Relaxed structures from a DFT study of these cases:
- an O vacancy with added S near the interface of amorphous Al2O3 on amorphous InGaZnO4
- an O vacancy near the interface of amorphous Al2O3 on amorphous InGaZnO4

They can include metastable forms and reference structures, such as a clean host or a free molecule. Learned potentials proposed many of the starting structures, and made any amorphous part.

A periodic cell (Al52Ga20In20O157SZn20, charge +1, net moment 1 μB), relaxed in r2SCAN:
270
Lattice="11 0 0 0 11 0 0 0 25.6374" pbc="T T T"
Ga 8.278 3.741 0.15
S 9.544 6.89 0.158
O 7.627 9.6 0.193
O 0.064 9.778 0.291
In 2.894 4.015 0.508
O 5.874 7.326 0.562
Zn 6.781 0.238 0.668
Zn 3.609 0.559 0.696
O 1.644 7.914 0.913
In 3.826 7.697 1.017
O 5.93 3.332 1.175
O 7.998 5.376 1.18
O 4.056 5.544 1.245
Ga 5.989 5.475 1.18
In 0.607 6.191 1.279
In 9.256 9.087 1.358
Zn 0.231 2.838 1.49
O 9.318 3.024 1.509
O 3.036 2.212 1.605
O 3.321 9.885 1.613
O 0.394 0.881 1.69
Zn 1.441 9.713 1.903
O 5.609 0.424 2.211
O 1.11 4.404 2.231
Ga 5.888 2.196 2.582
O 8.793 10.69 2.638
O 9.373 7.69 2.964
O 6.329 5.755 3.091
Zn 8.405 5.945 3.101
O 4.39 7.85 3.087
Ga 10.422 0.36 3.16
Ga 2.929 2.062 3.443
Zn 8.921 2.951 3.401
O 1.042 6.745 3.494
In 4.393 9.996 3.467
O 0.408 9.738 3.553
O 7.255 2.068 3.793
O 4.656 2.749 3.887
Ga 1.351 4.862 4.026
O 2.953 0.382 4.132
Zn 4.997 4.792 4.12
Ga 10.746 7.993 4.108
Zn 2.928 7.182 4.195
O 9.285 4.629 4.258
O 10.109 1.608 4.418
O 1.738 2.997 4.436
In 6.1 7.484 4.431
O 6.176 9.556 4.434
In 7.642 0.036 4.452
O 3.17 5.273 4.583
Zn 1.68 10.205 5.03
O 2.996 8.822 5.168
O 7.908 6.965 5.293
Ga 5.696 2.428 5.564
O 6.17 4.213 5.615
Zn 0.096 2.793 5.665
O 8.966 10.171 5.835
O 0.782 4.863 5.854
O 10.816 8.092 5.898
In 8.289 4.999 6.028
O 6.669 0.991 6.095
O 5.051 6.809 6.141
In 2.743 4.001 6.363
O 4.09 2.281 6.564
Zn 0.329 6.432 6.848
In 8.77 8.248 6.79
O 0.991 10.697 6.778
In 3.898 8.257 6.995
Zn 2.734 0.867 7.11
O 9.697 2.551 7.134
In 9.946 0.429 7.163
O 1.446 2.503 7.19
Zn 5.633 5.373 7.403
O 4.204 10.357 7.373
O 9.483 6.233 7.477
O 1.846 7.524 7.647
Ga 0.883 9.12 7.79
In 6.355 10.835 7.802
O 7.431 4.447 7.853
O 7.014 8.817 7.859
O 3.949 4.483 8.002
O 8.338 0.377 8.534
Ga 4.322 2.7 8.537
O 10.169 8.94 8.489
In 8.011 2.565 8.573
O 5.992 1.9 8.66
In 0.211 3.07 8.802
O 3.26 1.153 9.095
Zn 8.538 5.526 9.081
O 4.205 8.291 9.115
O 10.839 1 9.297
O 5.897 6.074 9.295
O 1.937 9.69 9.313
Ga 3.847 10.179 9.278
Zn 2.243 7.582 9.64
O 9.44 3.833 9.682
In 6.299 8.118 9.687
Zn 1.551 0.474 9.97
O 1.65 3.901 10.013
O 5.605 10.436 9.969
Ga 9.979 7.953 10.091
O 8.305 7.101 10.232
O 4.479 3.381 10.385
Ga 4.666 5.249 10.358
O 0.455 6.938 10.401
In 9.287 0.22 10.514
Zn 5.938 1.43 10.592
O 7.874 1.774 10.716
O 3.164 6.348 10.796
Ga 2.814 2.972 11.189
O 9.742 9.368 11.301
O 2.058 1.355 11.574
In 1.193 5.333 11.616
In 9.143 3.06 11.726
O 3.394 9.31 11.786
O 5.399 5.882 12.033
Zn 7.478 6.359 11.983
Ga 4.215 7.468 11.979
O 5.913 8.416 11.97
Zn 5.052 10.304 12.244
O 5.11 1.227 12.292
O 10.98 3.641 12.285
O 10.055 1.006 12.471
O 8.098 4.652 12.466
O 2.786 4.157 12.572
Ga 0.866 1.214 12.938
Ga 9.804 8.91 13.101
O 8.302 7.761 13.25
Ga 2.292 9.099 13.278
Zn 4.324 4.831 13.428
O 0.546 8.259 13.401
O 3.23 7.334 13.499
O 0.555 5.601 13.639
Ga 5.918 2.006 13.7
O 7.785 2.179 13.754
Ga 6.684 8.446 13.788
O 1.502 10.73 13.833
O 5.863 3.813 14.028
O 6.263 10.203 14.033
Al 0.064 3.972 14.083
Al 7.72 4.064 14.082
O 0.809 2.358 14.334
Al 0.644 6.977 14.64
O 9.52 9.984 14.561
In 9.299 1.097 14.779
O 9.416 3.772 14.837
O 7.449 5.574 15.052
O 3.092 9.226 15.081
O 5.716 7.596 15.212
O 4.109 5.677 15.325
Al 3.625 7.496 15.308
O 5.327 1.44 15.396
O 10.202 7.257 15.597
Al 1.913 10.437 15.578
Al 6.186 10.915 15.65
O 1.963 6.756 15.742
O 3.055 3.365 15.782
Al 5.805 5.686 15.819
O 0.671 4.227 15.994
Al 8.642 6.5 16.027
Al 9.819 8.999 16.043
Al 1.392 2.478 16.057
Al 2.447 5.022 16.055
O 7.829 0.296 16.209
O 2.239 0.967 16.287
O 8.171 8.261 16.309
O 0.464 9.671 16.346
Al 4.583 2.749 16.409
O 10.515 1.854 16.506
Al 9.805 3.566 16.657
O 5.723 4.101 16.78
O 5.525 9.736 16.767
Al 6.508 8.21 16.909
O 8.063 2.805 17.21
O 8.946 5.15 17.167
O 6.663 6.383 17.349
O 3.954 7.644 17.273
Al 7.285 4.332 17.583
O 2.721 10.152 17.711
Al 7.876 1.149 17.757
O 2.511 5.177 17.831
Al 4.178 9.299 17.806
O 4.269 1.922 17.925
O 1.54 2.563 18.041
Al 2.626 1.023 18.135
Al 0.987 9.573 18.055
Al 2.724 6.846 18.311
O 10.326 3.512 18.47
O 1.371 7.931 18.534
O 10.178 9.078 18.517
O 6.463 0.51 18.628
Al 10.866 1.777 18.592
O 9.294 0.813 18.748
Al 1.172 4.274 18.661
O 6.769 8.491 18.682
O 0.844 0.199 18.807
O 0.146 5.725 18.929
Al 7.231 6.782 19.113
Al 9.473 5.019 19.221
O 7.502 4.723 19.294
O 8.963 6.814 19.336
Al 10.706 7.428 19.258
Al 5.091 1.461 19.456
O 4.563 9.332 19.582
Al 9.464 10.283 19.61
Al 6.381 9.949 19.756
O 3.36 0.821 19.891
O 3.466 6.706 19.926
O 5.946 6.357 20.27
O 0.437 1.918 20.425
O 6.018 2.784 20.361
O 1.905 4.216 20.36
O 7.988 10.16 20.481
Al 0.928 0.202 20.69
Al 6.196 4.602 20.697
Al 4.861 7.738 20.651
O 1.983 9.743 20.813
O 5.627 0.326 20.912
O 9.821 4.62 20.927
O 0.117 7.483 20.99
Al 3.695 10.351 20.953
Al 2.998 5.442 21.066
O 10.41 10.353 21.052
O 6.222 8.733 21.39
Al 1.284 2.977 21.483
O 4.41 4.478 21.606
Al 6.673 1.693 21.67
Al 0.113 5.747 21.749
Al 1.657 8.158 21.744
O 3.649 8.401 21.875
O 1.877 6.308 22.122
Al 7.576 9.586 22.097
O 7.211 4.848 22.185
O 8.281 2.366 22.267
Al 8.907 4.196 22.416
O 0.936 0.451 22.515
O 2.647 2.373 22.531
O 0.511 4.011 22.653
O 3.815 10.922 22.749
Al 4.151 3.227 22.832
Al 10.585 10.197 22.826
O 9.804 5.976 22.938
O 9.063 9.047 22.937
O 7.19 0.165 22.994
O 5.573 2.154 23.027
Al 2.389 0.764 23.336
O 0.795 8.86 23.321
O 4.979 6.535 23.381
Al 6.475 5.736 23.549
Al 4.347 8.123 23.458
Al 5.393 0.097 23.582
Al 9.171 7.409 23.559
Al 8.474 1.362 23.746
O 7.471 7.192 23.944
O 5.604 9.311 24.024
O 9.918 0.405 24.138
O 9.386 3.742 24.231
Al 0.191 3.824 24.346
O 4.118 3.425 24.585
O 3.178 8.383 24.697
O 6.618 4.47 24.798
O 1.989 0.021 24.932
Al 5.779 2.754 24.999
Al 1.548 9.025 24.953
Al 6.681 8.349 25.059
O 5.163 0.891 25.176
O 7.527 1.942 25.161
O 0.636 2.343 25.183
O 1.194 4.951 25.278
Al 0.274 0.596 25.474

A periodic cell (Al52Ga20In20O157SZn20), relaxed in r2SCAN:
270
Lattice="11 0 0 0 11 0 0 0 25.6374" pbc="T T T"
O 7.562 9.53 0.238
O 0.347 9.925 0.28
Ga 8.329 3.711 0.377
In 2.665 3.941 0.542
Zn 6.906 0.286 0.628
O 5.787 7.199 0.619
Zn 3.584 0.531 0.669
Ga 5.775 5.322 1.099
In 3.668 7.53 1.07
O 5.945 3.229 1.179
O 1.51 7.723 1.157
In 9.355 9.107 1.212
O 9.088 5.166 1.275
O 3.921 5.4 1.341
In 0.132 6.065 1.409
O 3.158 2.189 1.646
O 9.084 2.513 1.626
O 3.409 9.801 1.571
Zn 10.978 2.848 1.653
O 0.488 0.943 1.808
Zn 1.528 9.623 1.881
O 5.83 0.298 2.298
O 1.031 4.337 2.262
Ga 5.867 2.107 2.584
O 8.883 10.567 2.623
O 9.66 7.508 2.684
O 6.45 5.566 2.898
Zn 8.508 5.785 3.05
O 4.395 7.703 3.092
Ga 10.479 0.286 3.187
Ga 2.92 1.996 3.444
In 4.397 9.881 3.439
Zn 8.904 2.82 3.527
O 0.486 9.685 3.55
O 1.088 6.642 3.652
O 7.199 2.04 3.869
O 4.66 2.677 3.898
Zn 5.05 4.689 4.008
Ga 1.413 4.805 4.038
Ga 10.806 7.948 4.049
O 3.006 0.318 4.13
Zn 2.935 7.101 4.229
O 9.399 4.471 4.325
In 6.118 7.328 4.338
In 7.517 10.922 4.285
O 1.744 2.943 4.448
O 6.139 9.398 4.444
O 10.143 1.425 4.583
O 3.256 5.18 4.589
Zn 1.722 10.168 5.043
O 7.99 6.865 5.09
O 3.037 8.782 5.137
Ga 5.768 2.386 5.524
O 6.217 4.196 5.56
Zn 0.136 2.875 5.672
O 8.859 10.058 5.673
O 10.765 8.069 5.841
O 0.879 4.847 5.913
O 6.686 0.901 6.046
In 8.319 4.94 6.013
O 5.122 6.792 6.137
In 2.822 3.979 6.383
O 4.171 2.276 6.582
In 8.763 8.197 6.706
O 0.937 10.703 6.74
In 9.865 0.487 6.758
Zn 0.343 6.452 6.8
In 3.942 8.251 6.956
Zn 2.767 0.873 7.108
O 9.736 2.599 7.096
O 1.513 2.481 7.201
O 4.212 10.351 7.341
Zn 5.674 5.355 7.383
O 9.465 6.215 7.428
O 1.839 7.582 7.611
O 7.437 4.407 7.838
O 7.046 8.772 7.82
Ga 0.865 9.18 7.822
In 6.418 10.796 7.759
O 4.014 4.473 8.036
O 8.458 0.38 8.38
Ga 4.4 2.678 8.544
O 10.161 8.894 8.479
In 8.074 2.535 8.55
O 6.061 1.86 8.656
In 0.253 3.047 8.794
O 3.335 1.132 9.109
Zn 8.539 5.505 9.058
O 4.226 8.281 9.082
Ga 3.887 10.17 9.24
O 5.94 6.074 9.283
O 1.963 9.704 9.312
O 10.938 1.055 9.398
Zn 2.257 7.573 9.588
O 9.463 3.822 9.665
In 6.324 8.117 9.666
O 5.679 10.385 9.899
Zn 1.633 0.484 10.017
O 1.689 3.901 10.006
Ga 9.99 7.92 10.067
O 8.32 7.075 10.223
Ga 4.683 5.252 10.319
In 9.37 0.171 10.39
O 4.528 3.382 10.39
O 0.478 6.925 10.377
Zn 6.013 1.344 10.567
O 7.945 1.691 10.666
O 3.186 6.361 10.764
Ga 2.861 2.988 11.185
O 9.746 9.349 11.268
O 2.139 1.371 11.621
In 1.206 5.328 11.589
In 9.157 3.014 11.708
O 3.402 9.339 11.775
O 5.409 5.898 12.011
Zn 7.484 6.344 11.961
Ga 4.218 7.48 11.955
O 5.91 8.436 11.972
O 5.168 1.213 12.261
O 10.976 3.657 12.268
Zn 5.046 10.303 12.29
O 8.098 4.628 12.426
O 10.076 1 12.487
O 2.804 4.183 12.56
Ga 0.883 1.244 12.93
Ga 9.8 8.92 13.069
O 8.304 7.76 13.232
Ga 2.292 9.13 13.265
Zn 4.342 4.855 13.411
O 0.547 8.287 13.379
O 3.234 7.365 13.479
O 0.56 5.628 13.606
Ga 5.942 2.014 13.676
O 7.807 2.197 13.737
Ga 6.69 8.451 13.777
O 1.5 10.753 13.838
O 5.869 3.817 14.006
O 6.27 10.21 14.042
Al 0.058 4.006 14.062
Al 7.723 4.087 14.058
O 0.816 2.401 14.315
O 9.5 9.979 14.534
Al 0.644 7 14.61
In 9.325 1.094 14.737
O 9.41 3.842 14.823
O 7.433 5.603 15.031
O 3.095 9.255 15.066
O 5.714 7.623 15.209
O 4.106 5.707 15.306
Al 3.622 7.526 15.291
O 5.331 1.459 15.372
O 10.199 7.275 15.568
Al 1.917 10.46 15.584
O 1.959 6.79 15.718
Al 6.195 10.939 15.652
O 3.051 3.4 15.76
Al 5.797 5.725 15.816
Al 1.378 2.521 16.037
O 0.667 4.271 15.967
Al 2.44 5.055 16.036
Al 8.642 6.517 15.997
Al 9.811 9.014 16.014
O 7.844 0.325 16.191
O 2.226 1.009 16.267
O 8.169 8.271 16.308
O 0.445 9.701 16.336
Al 4.58 2.779 16.374
O 10.497 1.894 16.462
Al 9.777 3.595 16.635
O 5.712 4.131 16.758
O 5.519 9.763 16.765
Al 6.502 8.235 16.909
O 8.047 2.852 17.197
O 8.918 5.189 17.166
O 3.933 7.679 17.253
O 6.625 6.412 17.356
Al 7.255 4.37 17.593
Al 7.887 1.191 17.735
O 2.707 10.19 17.672
O 2.489 5.22 17.813
Al 4.161 9.329 17.798
O 4.263 1.969 17.896
O 1.524 2.615 18.01
Al 0.966 9.616 18.049
Al 2.612 1.079 18.108
Al 2.699 6.891 18.29
O 10.316 3.556 18.436
O 1.351 7.978 18.53
O 10.168 9.132 18.541
O 6.456 0.577 18.579
Al 10.869 1.828 18.6
Al 1.142 4.325 18.64
O 9.305 0.869 18.729
O 6.745 8.526 18.679
O 0.85 0.246 18.788
O 0.113 5.783 18.886
Al 7.194 6.813 19.131
Al 9.449 5.067 19.181
O 7.456 4.772 19.304
O 8.931 6.855 19.342
Al 10.678 7.478 19.263
Al 5.098 1.554 19.433
O 4.531 9.377 19.576
Al 9.473 10.359 19.626
Al 6.358 10.012 19.717
O 3.297 0.932 19.861
O 3.439 6.76 19.898
O 1.845 4.283 20.347
O 5.932 6.418 20.323
O 0.448 1.974 20.4
O 5.989 2.826 20.417
O 7.963 10.259 20.44
Al 0.987 0.258 20.673
Al 4.823 7.801 20.678
O 5.539 0.385 20.822
Al 6.133 4.645 20.754
O 2.06 9.794 20.818
O 9.803 4.624 20.873
Al 3.748 10.516 20.906
Al 2.943 5.511 21.038
O 0.084 7.517 20.997
O 10.45 10.436 21.046
O 6.182 8.82 21.383
Al 1.276 3.025 21.489
O 4.365 4.59 21.588
Al 0.061 5.767 21.74
Al 6.593 1.698 21.801
Al 1.655 8.219 21.757
O 3.616 8.255 21.972
O 1.81 6.319 22.128
Al 7.533 9.708 22.051
O 8.276 2.363 22.248
Al 8.863 4.221 22.347
O 7.153 4.853 22.269
O 1.003 0.567 22.484
O 2.693 2.517 22.512
O 0.445 4.026 22.669
O 3.854 10.966 22.719
O 9.02 9.148 22.829
Al 10.622 10.31 22.834
Al 4.148 3.427 22.917
O 9.65 5.943 22.869
O 6.93 0.141 22.954
O 5.621 2.462 23.101
Al 2.471 0.899 23.289
O 0.824 8.971 23.258
Al 9.055 7.478 23.365
O 4.921 6.357 23.601
Al 4.166 7.896 23.59
Al 6.505 5.737 23.682
Al 5.322 10.841 23.71
Al 8.765 1.781 23.87
O 7.426 7.239 23.965
O 10.011 0.526 24.166
O 9.343 3.579 24.218
O 5.366 9.133 24.201
Al 0.142 3.913 24.381
O 4.106 3.503 24.693
O 2.9 8.095 24.754
O 2.176 0.547 24.949
Al 5.748 2.668 25.001
Al 1.181 8.504 25.004
O 7.523 1.969 25.147
O 6.751 4.654 25.107
O 5.199 0.84 25.182
Al 6.589 8.274 25.159
O 1.073 5.071 25.31
S 10.13 7.446 25.252
O 0.544 2.522 25.371
Al 0.479 0.718 25.542

A periodic cell (Al52Ga20In20O157SZn20), relaxed in r2SCAN:
270
Lattice="11 0 0 0 11 0 0 0 25.6374" pbc="T T T"
O 7.55 9.525 0.23
O 0.339 9.915 0.277
Ga 8.338 3.729 0.373
In 2.663 3.938 0.54
Zn 6.922 0.285 0.649
O 5.781 7.198 0.632
Zn 3.566 0.532 0.675
Ga 5.767 5.318 1.101
In 3.66 7.525 1.071
O 5.913 3.224 1.177
O 1.502 7.721 1.169
In 9.348 9.1 1.186
O 9.075 5.18 1.301
O 3.913 5.396 1.343
In 0.122 6.066 1.428
O 9.099 2.528 1.613
Zn 10.995 2.848 1.645
O 3.396 9.81 1.586
O 3.14 2.186 1.658
O 0.486 0.938 1.794
Zn 1.511 9.621 1.886
O 1.029 4.341 2.276
O 5.865 0.293 2.352
Ga 5.853 2.121 2.59
O 8.852 10.597 2.553
O 9.627 7.533 2.69
O 6.428 5.558 2.904
Ga 10.445 0.289 3.147
Zn 8.488 5.809 3.071
O 4.353 7.692 3.096
Ga 2.89 2.003 3.456
Zn 8.897 2.86 3.504
O 0.453 9.698 3.55
In 4.342 9.868 3.471
O 1.035 6.648 3.668
O 7.2 2.082 3.857
O 4.636 2.678 3.902
Zn 5.019 4.69 4.006
O 2.968 0.327 4.145
Ga 1.391 4.814 4.055
Ga 10.762 7.972 4.061
Zn 2.886 7.103 4.221
In 7.43 10.918 4.183
O 9.407 4.485 4.344
In 6.072 7.311 4.341
O 10.148 1.446 4.541
O 1.726 2.956 4.471
O 6.082 9.377 4.464
O 3.233 5.19 4.599
O 7.954 6.848 5.077
O 2.981 8.785 5.13
Zn 1.677 10.187 5.061
Ga 5.733 2.401 5.527
O 8.807 10.032 5.538
O 6.189 4.207 5.566
Zn 0.123 2.927 5.691
O 0.875 4.878 5.94
O 10.711 8.091 5.857
O 6.607 0.872 5.971
In 8.303 4.935 6.025
O 5.087 6.805 6.153
In 2.811 3.998 6.413
In 9.8 0.519 6.555
O 4.154 2.291 6.607
In 8.703 8.209 6.664
O 0.864 10.723 6.742
Zn 0.304 6.478 6.818
In 3.879 8.253 6.953
Zn 2.735 0.901 7.134
O 9.716 2.611 7.064
O 1.493 2.495 7.217
O 4.146 10.36 7.324
Zn 5.659 5.368 7.392
O 9.427 6.252 7.445
O 1.772 7.631 7.631
In 6.354 10.791 7.692
O 7.422 4.402 7.843
O 7.037 8.783 7.817
Ga 0.813 9.237 7.872
O 4.009 4.481 8.055
O 8.433 0.383 8.191
In 8.078 2.525 8.543
Ga 4.41 2.683 8.574
O 10.112 8.996 8.59
O 6.069 1.847 8.658
In 0.239 3.028 8.825
O 3.329 1.135 9.133
Zn 8.526 5.484 9.076
O 4.196 8.293 9.068
Ga 3.869 10.183 9.236
O 5.929 6.087 9.284
O 1.941 9.726 9.337
O 10.939 1.076 9.513
Zn 2.247 7.586 9.599
O 9.437 3.784 9.673
In 6.303 8.123 9.671
O 5.691 10.365 9.831
O 1.698 3.88 10.01
Zn 1.635 0.48 10.102
Ga 9.98 7.881 10.118
In 9.34 10.943 10.063
O 8.309 7.057 10.239
Ga 4.682 5.259 10.334
O 4.538 3.391 10.398
O 0.477 6.899 10.368
Zn 6.086 1.251 10.565
O 8.034 1.514 10.609
O 3.191 6.378 10.767
Ga 2.877 2.981 11.197
O 9.751 9.343 11.29
In 1.203 5.307 11.59
O 2.164 1.374 11.682
In 9.176 2.855 11.735
O 3.387 9.352 11.794
O 5.422 5.911 12.017
Zn 7.508 6.279 11.974
Ga 4.219 7.489 11.963
O 5.895 8.462 11.962
O 5.192 1.208 12.239
O 10.954 3.664 12.255
O 8.098 4.535 12.384
Zn 5.006 10.309 12.37
O 2.826 4.206 12.542
O 10.1 1.035 12.71
Ga 0.918 1.256 13.011
Ga 9.794 8.928 13.094
O 8.302 7.739 13.219
Ga 2.288 9.125 13.293
Zn 4.343 4.874 13.422
O 0.547 8.282 13.389
O 3.243 7.363 13.491
O 0.586 5.619 13.617
Ga 5.924 2.023 13.675
O 7.781 2.178 13.744
Ga 6.692 8.435 13.762
O 1.522 10.748 13.887
O 5.863 3.825 14.011
Al 0.065 4 14.045
Al 7.736 4.058 14.042
O 6.257 10.192 14.048
O 0.965 2.494 14.317
Al 0.653 6.992 14.62
O 9.481 9.935 14.578
In 9.313 1.064 14.756
O 9.427 3.82 14.814
O 7.453 5.582 15.018
O 3.122 9.248 15.083
O 5.729 7.61 15.206
O 4.116 5.705 15.32
Al 3.639 7.519 15.303
O 5.315 1.448 15.366
O 10.21 7.25 15.582
Al 1.947 10.449 15.626
O 1.97 6.792 15.731
Al 6.188 10.932 15.653
O 3.067 3.412 15.804
Al 5.814 5.699 15.807
O 0.663 4.279 16.031
Al 8.65 6.497 16
Al 9.826 8.984 16.05
Al 1.403 2.531 16.055
Al 2.444 5.059 16.06
O 7.831 0.316 16.199
O 2.244 1.011 16.287
O 8.182 8.242 16.334
O 10.525 1.885 16.445
Al 4.59 2.768 16.388
O 0.464 9.678 16.351
Al 9.81 3.59 16.629
O 5.731 4.111 16.757
O 5.528 9.752 16.772
Al 6.508 8.218 16.909
O 8.066 2.833 17.199
O 8.924 5.171 17.17
O 3.946 7.671 17.268
O 6.629 6.393 17.354
Al 7.27 4.347 17.593
Al 7.891 1.178 17.741
O 2.716 10.178 17.674
O 2.502 5.221 17.836
Al 4.173 9.321 17.807
O 4.279 1.957 17.911
O 1.535 2.605 18.033
Al 2.623 1.075 18.121
Al 0.975 9.603 18.062
Al 2.711 6.89 18.306
O 10.32 3.539 18.445
O 10.168 9.116 18.536
O 6.464 0.564 18.594
Al 10.879 1.817 18.606
Al 1.142 4.321 18.634
O 1.357 7.969 18.552
O 9.315 0.851 18.724
O 6.742 8.509 18.685
O 0.859 0.232 18.799
O 0.111 5.773 18.888
Al 7.194 6.795 19.128
Al 9.45 5.051 19.182
O 7.457 4.754 19.306
O 8.931 6.84 19.348
Al 10.677 7.464 19.267
Al 5.108 1.54 19.447
O 4.535 9.368 19.587
Al 9.477 10.344 19.627
Al 6.363 9.998 19.723
O 3.307 0.92 19.873
O 3.446 6.755 19.915
O 5.937 6.404 20.329
O 0.447 1.959 20.412
O 5.992 2.813 20.432
O 1.838 4.28 20.353
O 7.968 10.246 20.446
Al 0.988 0.245 20.681
Al 4.83 7.789 20.687
O 5.547 0.371 20.836
Al 6.135 4.633 20.757
O 2.064 9.785 20.828
O 9.803 4.611 20.876
Al 3.754 10.503 20.918
Al 2.942 5.501 21.044
O 0.081 7.506 21.003
O 10.453 10.417 21.048
O 6.188 8.806 21.393
Al 1.273 3.02 21.49
O 4.365 4.579 21.596
Al 0.061 5.756 21.74
Al 6.593 1.684 21.813
Al 1.655 8.208 21.76
O 3.62 8.25 21.979
O 1.81 6.312 22.135
Al 7.534 9.701 22.059
O 8.275 2.356 22.261
Al 8.861 4.213 22.349
O 7.15 4.841 22.278
O 0.998 0.551 22.494
O 2.689 2.506 22.514
O 0.444 4.02 22.673
O 3.857 10.96 22.73
O 9.021 9.14 22.838
Al 10.62 10.297 22.837
Al 4.146 3.412 22.919
O 9.646 5.932 22.869
O 6.933 0.131 22.969
O 5.616 2.442 23.113
Al 2.469 0.889 23.291
O 0.822 8.958 23.262
Al 9.052 7.468 23.364
O 4.92 6.349 23.616
Al 4.161 7.887 23.597
Al 6.504 5.729 23.687
Al 5.322 10.833 23.726
Al 8.76 1.774 23.883
O 7.424 7.231 23.97
O 10.007 0.52 24.174
O 9.343 3.575 24.23
O 5.356 9.123 24.209
Al 0.144 3.91 24.384
O 4.101 3.492 24.695
O 2.893 8.084 24.762
O 2.173 0.534 24.95
Al 5.74 2.65 25.011
Al 1.175 8.494 25.007
O 6.757 4.657 25.121
O 5.199 0.824 25.208
O 7.519 1.966 25.16
Al 6.579 8.264 25.161
O 1.064 5.068 25.324
S 10.132 7.425 25.25
O 0.556 2.517 25.364
Al 0.473 0.711 25.532
